Relaxed structures: Im-3m Li(110) on Pm-3m MgAu(110)

16 cells of Li(110) on 9 of MgAu(110), with [1-10] along [2-21]; the film is strained by −0.7% and −0.7% in the plane and +0.4% along its normal. The learned potential PET-MAD placed the film on the substrate, for up to three pairs of terminations. DFT then relaxed up to 6 Å on each side of the interface, with the rest of the substrate held and the rest of the film rigid, and the same atoms of each slab alone.

The interface (Au45Li80Mg45), relaxed in r2SCAN+rVV10:
170
Lattice="3.2533 9.2018 0 -13.0132 4.6009 0 0 0 34.56" pbc="T T F"
Mg -0.001 0 6.644
Mg -9.761 4.601 6.644
Mg -6.507 4.601 6.644
Mg -3.254 4.601 6.644
Mg 0 4.601 6.644
Mg -9.761 9.202 6.644
Mg -6.507 9.202 6.644
Mg -3.254 9.202 6.644
Mg -0.001 9.202 6.644
Au -4.88 2.298 6.807
Au -1.626 2.298 6.807
Au -11.386 6.899 6.807
Au -8.133 6.899 6.807
Au -4.88 6.899 6.807
Au -1.626 6.899 6.807
Au 1.627 6.899 6.807
Au -8.133 11.5 6.807
Au -4.88 11.5 6.807
Mg -6.508 2.301 9.003
Mg -3.255 2.301 9.003
Mg -0.002 2.301 9.003
Au -11.39 4.6 9
Au -8.136 4.6 9
Au -4.883 4.6 9
Au -1.63 4.6 9
Au 1.623 4.6 9
Mg -9.762 6.902 9.003
Mg -6.508 6.902 9.003
Mg -3.255 6.902 9.003
Mg -0.002 6.902 9.003
Au -8.136 9.201 9
Au -4.883 9.201 9
Au -1.63 9.201 9
Au 1.623 9.201 9
Mg -9.762 11.503 9.003
Mg -6.508 11.503 9.003
Mg 0 0 11.295
Au -4.88 2.3 11.295
Au -1.627 2.3 11.295
Mg -9.76 4.601 11.295
Mg -6.507 4.601 11.295
Mg -3.253 4.601 11.295
Mg 0 4.601 11.295
Au -11.387 6.901 11.295
Au -8.133 6.901 11.295
Au -4.88 6.901 11.295
Au -1.627 6.901 11.295
Au 1.627 6.901 11.295
Mg -9.76 9.202 11.295
Mg -6.507 9.202 11.295
Mg -3.253 9.202 11.295
Mg 0 9.202 11.295
Au -8.133 11.502 11.295
Au -4.88 11.502 11.295
Au -8.139 4.595 13.539
Au -1.646 4.605 13.538
Au -11.367 9.204 13.541
Au -4.876 9.213 13.536
Mg -6.473 2.297 13.622
Mg -0.015 2.298 13.595
Au -11.381 4.626 13.579
Au -4.867 4.601 13.57
Mg -9.745 6.912 13.648
Mg -6.506 6.901 13.648
Mg -3.267 6.897 13.644
Mg 0.015 6.912 13.593
Au -8.142 9.203 13.568
Au -1.632 9.186 13.583
Au 1.63 9.204 13.619
Mg -6.542 11.512 13.622
Mg -3.269 2.29 13.657
Mg -9.739 11.514 13.654
Mg -0.004 4.613 15.742
Mg -3.228 4.529 15.829
Mg -6.538 4.644 15.793
Mg -9.691 4.672 15.84
Mg -3.33 9.144 15.84
Mg -6.471 9.158 15.791
Mg -9.774 9.272 15.828
Mg -0.012 9.297 15.881
Au -4.882 11.509 15.874
Mg -9.732 13.708 15.878
Au -1.545 2.328 16.025
Au -11.483 6.886 15.966
Au -1.536 6.945 15.961
Au 1.56 6.875 16.01
Au -4.827 6.763 16.098
Au -8.173 7.034 16.109
Au -5.051 2.288 16.206
Au -7.95 11.511 16.216
Li -3.226 2.16 18.094
Li -6.851 2.794 18.124
Li -2.843 6.771 18.116
Li -10.158 6.998 18.115
Li 0.077 7.42 18.146
Li -6.134 10.972 18.128
Li -9.788 11.63 18.091
Li -0.06 1.745 18.157
Li -1.423 4.285 18.233
Li -4.781 4.721 18.248
Li 1.442 4.868 18.222
Li -10.832 4.124 18.337
Li -7.625 5.84 18.34
Li -5.395 7.919 18.335
Li -8.224 9.061 18.251
Li -2.154 9.629 18.328
Li -8.506 3.775 20.644
Li -4.482 10.012 20.641
Li -1.991 1.45 20.712
Li -5.257 2.569 20.711
Li 0.475 3.209 20.735
Li -0.448 5.978 20.73
Li 2.015 7.752 20.712
Li -7.734 11.219 20.715
Li -2.885 4.316 20.758
Li -6.039 5.484 20.84
Li -9.37 6.603 20.843
Li -3.616 7.196 20.843
Li -6.947 8.311 20.842
Li -10.113 9.483 20.756
Li -11.832 4.938 20.866
Li -1.147 8.857 20.866
Li -0.392 0.865 23.276
Li -3.645 2.015 23.276
Li -6.899 3.165 23.276
Li -1.205 3.74 23.276
Li -10.152 4.315 23.276
Li -4.459 4.89 23.276
Li 1.235 5.465 23.276
Li -7.712 6.04 23.276
Li -2.019 6.616 23.276
Li -10.965 7.191 23.276
Li -5.272 7.766 23.276
Li 0.421 8.341 23.276
Li -8.525 8.916 23.276
Li -2.832 9.491 23.276
Li -6.085 10.641 23.276
Li -9.339 11.792 23.276
Li -2.023 1.432 25.698
Li -5.276 2.583 25.698
Li 0.417 3.158 25.698
Li -8.529 3.733 25.698
Li -2.836 4.308 25.698
Li -11.783 4.883 25.698
Li -6.089 5.458 25.698
Li -0.396 6.033 25.698
Li -9.343 6.608 25.698
Li -3.65 7.183 25.698
Li 2.044 7.759 25.698
Li -6.903 8.334 25.698
Li -1.209 8.909 25.698
Li -10.156 9.484 25.698
Li -4.463 10.059 25.698
Li -7.716 11.209 25.698
Li -0.401 0.866 28.066
Li -3.654 2.016 28.066
Li -6.907 3.166 28.066
Li -1.214 3.741 28.066
Li -10.161 4.316 28.066
Li -4.467 4.892 28.066
Li 1.226 5.467 28.066
Li -7.721 6.042 28.066
Li -2.027 6.617 28.066
Li -10.974 7.192 28.066
Li -5.281 7.767 28.066
Li 0.413 8.342 28.066
Li -8.534 8.917 28.066
Li -2.841 9.492 28.066
Li -6.094 10.643 28.066
Li -9.347 11.793 28.066

The strained slab of Im-3m Li(110) alone (Li80), relaxed in r2SCAN+rVV10:
80
Lattice="3.2533 9.2018 0 -13.0132 4.6009 0 0 0 23.04" pbc="T T F"
Li -0.39 0.867 6.732
Li -3.643 2.018 6.732
Li -6.896 3.168 6.732
Li -1.203 3.743 6.732
Li -10.149 4.318 6.732
Li -4.456 4.893 6.732
Li 1.237 5.468 6.732
Li -7.71 6.043 6.732
Li -2.016 6.618 6.732
Li -10.963 7.194 6.732
Li -5.269 7.769 6.732
Li 0.424 8.344 6.732
Li -8.523 8.919 6.732
Li -2.829 9.494 6.732
Li -6.083 10.644 6.732
Li -9.336 11.794 6.732
Li -2.01 1.437 9.099
Li -5.264 2.587 9.099
Li 0.429 3.162 9.099
Li -8.517 3.737 9.099
Li -2.824 4.312 9.099
Li -11.77 4.887 9.099
Li -6.077 5.462 9.099
Li -0.384 6.038 9.099
Li -9.33 6.613 9.099
Li -3.637 7.188 9.099
Li 2.056 7.763 9.099
Li -6.89 8.338 9.099
Li -1.197 8.913 9.099
Li -10.144 9.488 9.099
Li -4.45 10.063 9.099
Li -7.704 11.213 9.099
Li -0.381 0.865 11.517
Li -3.634 2.015 11.517
Li -6.887 3.166 11.517
Li -1.194 3.741 11.517
Li -10.141 4.316 11.517
Li -4.447 4.891 11.517
Li 1.246 5.466 11.517
Li -7.701 6.041 11.517
Li -2.007 6.616 11.517
Li -10.954 7.191 11.517
Li -5.261 7.766 11.517
Li 0.433 8.342 11.517
Li -8.514 8.917 11.517
Li -2.821 9.492 11.517
Li -6.074 10.642 11.517
Li -9.327 11.792 11.517
Li -2.011 1.433 13.939
Li -5.265 2.583 13.939
Li 0.429 3.158 13.939
Li -8.518 3.733 13.939
Li -2.825 4.309 13.939
Li -11.771 4.884 13.939
Li -6.078 5.459 13.939
Li -0.385 6.034 13.939
Li -9.331 6.609 13.939
Li -3.638 7.184 13.939
Li 2.055 7.759 13.939
Li -6.891 8.334 13.939
Li -1.198 8.909 13.939
Li -10.145 9.485 13.939
Li -4.451 10.06 13.939
Li -7.705 11.21 13.939
Li -0.389 0.866 16.308
Li -3.643 2.017 16.308
Li -6.896 3.167 16.308
Li -1.203 3.742 16.308
Li -10.149 4.317 16.308
Li -4.456 4.892 16.308
Li 1.237 5.467 16.308
Li -7.709 6.042 16.308
Li -2.016 6.617 16.308
Li -10.963 7.192 16.308
Li -5.269 7.768 16.308
Li 0.424 8.343 16.308
Li -8.523 8.918 16.308
Li -2.829 9.493 16.308
Li -6.083 10.643 16.308
Li -9.336 11.793 16.308
